Relaxed structures from a DFT study of atomic F adsorbed on a free sheet of graphene

They can include metastable forms and reference structures, such as a clean host or a free molecule. Learned potentials proposed many of the starting structures, and made any amorphous part.

A slab (C50), relaxed in r2SCAN+rVV10 with the first atom held:
50
Lattice="12.2736 0 0 -6.1368 10.6293 0 0 0 17" pbc="T T F"
C 0 0 5.001
C 2.455 0 5.029
C 9.819 0 5.036
C 0 1.417 5.018
C 2.455 1.417 5.036
C 9.819 1.417 5.042
C -1.227 2.126 5.035
C 1.227 2.126 5.032
C 1.228 3.543 5.047
C -3.682 7.795 5.044
C 3.682 7.795 5.047
C 6.137 7.795 5.034
C -4.909 8.503 5.028
C -2.455 8.504 5.048
C 4.909 8.503 5.031
C -4.909 9.921 5.014
C -2.455 9.921 5.045
C 4.909 9.921 5.018
C 4.909 0 5.056
C 7.364 0 5.061
C 4.91 1.417 5.059
C 7.364 1.417 5.063
C 3.682 2.126 5.052
C 6.137 2.126 5.065
C 8.592 2.126 5.058
C -1.227 3.543 5.05
C 3.682 3.543 5.057
C 6.137 3.543 5.065
C 8.592 3.543 5.062
C -2.455 4.252 5.059
C 0 4.252 5.052
C 2.455 4.252 5.055
C 4.909 4.252 5.062
C 7.364 4.252 5.064
C -2.455 5.669 5.06
C 0 5.669 5.059
C 2.455 5.669 5.058
C 4.909 5.669 5.056
C 7.364 5.669 5.058
C -3.682 6.378 5.055
C -1.227 6.378 5.059
C 1.228 6.378 5.059
C 3.682 6.378 5.054
C 6.137 6.378 5.05
C -1.227 7.795 5.058
C 1.228 7.795 5.059
C 0 8.504 5.06
C 2.455 8.504 5.052
C 0 9.921 5.061
C 2.455 9.921 5.051
